Relaxed structures: Pm-3m VIr3(111) on P63/mmc MoS2(0001)

1 cell of VIr3(111) on 3 of MoS2(0001), with [1-10] along [1-100]; the film is strained by +2.3% and +2.3% in the plane and −0.7% along its normal. The learned potential PET-MAD placed the film on the substrate, for up to three pairs of terminations. DFT then relaxed up to 6 Å on each side of the interface, with the rest of the substrate held and the rest of the film rigid, and the same atoms of each slab alone.

The interface (18 Ir, 12 Mo, 24 S and 6 V atoms), relaxed in r2SCAN+rVV10:
60
Lattice="0 5.4989 0 -4.7622 -2.7494 0 0 0 48" pbc="T T F"
S -3.176 -1.832 6.703
S -1.589 0.918 6.703
S -0.001 3.667 6.703
Mo -1.59 -0.916 8.259
Mo -3.177 1.833 8.259
Mo -0.002 1.833 8.259
S -3.177 -1.831 9.814
S -1.589 0.918 9.814
S -0.002 3.668 9.814
S -1.587 -0.916 12.864
S -3.175 1.833 12.864
S 0 1.833 12.864
Mo -3.175 -1.833 14.42
Mo -1.587 0.916 14.42
Mo 0 3.666 14.42
S -1.587 -0.916 15.975
S -3.175 1.833 15.975
S 0 1.833 15.975
S -3.175 -1.833 19.065
S -1.587 0.916 19.065
S 0 3.666 19.065
Mo -1.587 -0.916 20.621
Mo -3.175 1.833 20.621
Mo 0 1.833 20.621
S -3.175 -1.833 22.177
S -1.587 0.916 22.177
S 0 3.666 22.177
S -1.585 -0.883 25.185
S -3.144 1.816 25.186
S -0.028 1.816 25.187
Mo -4.761 0.917 26.704
Mo -3.171 3.666 26.709
Mo -1.587 0.914 26.808
S -4.677 -0.857 28.31
S -3.267 1.876 28.309
S -1.576 4.479 28.311
Ir -4.09 -0.518 30.55
Ir -3.846 2.219 30.549
Ir -1.576 3.806 30.55
V -1.573 0.922 30.69
V -4.76 0.921 32.636
Ir -2.438 -0.407 32.671
Ir -0.008 0.832 32.671
Ir -2.302 2.32 32.673
Ir -0.808 -0.466 34.864
Ir -3.171 0.933 34.862
Ir -0.773 2.284 34.862
V -3.162 3.673 34.977
Ir -3.963 -0.464 37.039
V -1.573 0.915 36.981
Ir -3.962 2.297 37.04
Ir -1.59 3.666 37.039
Ir -2.375 -0.454 39.223
Ir -0.002 0.916 39.222
Ir -2.374 2.287 39.223
V -0.001 3.668 39.308
Ir -3.218 0.915 41.329
Ir -0.763 2.33 41.327
V -3.168 3.664 41.26
Ir -0.769 4.998 41.33

The strained slab of Pm-3m VIr3(111) alone (18 Ir and 6 V atoms), relaxed in r2SCAN+rVV10:
24
Lattice="0 5.4989 0 -4.7622 -2.7494 0 0 0 24" pbc="T T F"
Ir -3.986 -0.409 6.639
Ir -3.986 2.248 6.637
Ir -1.525 3.67 6.64
V -1.579 0.924 6.707
V -4.756 0.913 8.638
Ir -2.372 -0.452 8.741
Ir -0.004 0.918 8.739
Ir -2.37 2.283 8.739
Ir -0.791 -0.449 10.919
Ir -3.159 0.919 10.92
Ir -0.787 2.293 10.917
V -3.161 -1.814 10.978
V -1.571 0.918 13.03
Ir -3.962 -0.461 13.088
Ir -3.961 2.299 13.089
Ir -1.589 3.668 13.088
Ir -2.374 -0.452 15.272
Ir -0.001 0.918 15.271
Ir -2.372 2.29 15.272
V -4.761 0.921 15.357
V -3.166 3.667 17.309
Ir -3.217 0.917 17.378
Ir -0.761 2.333 17.376
Ir -0.767 5.001 17.379
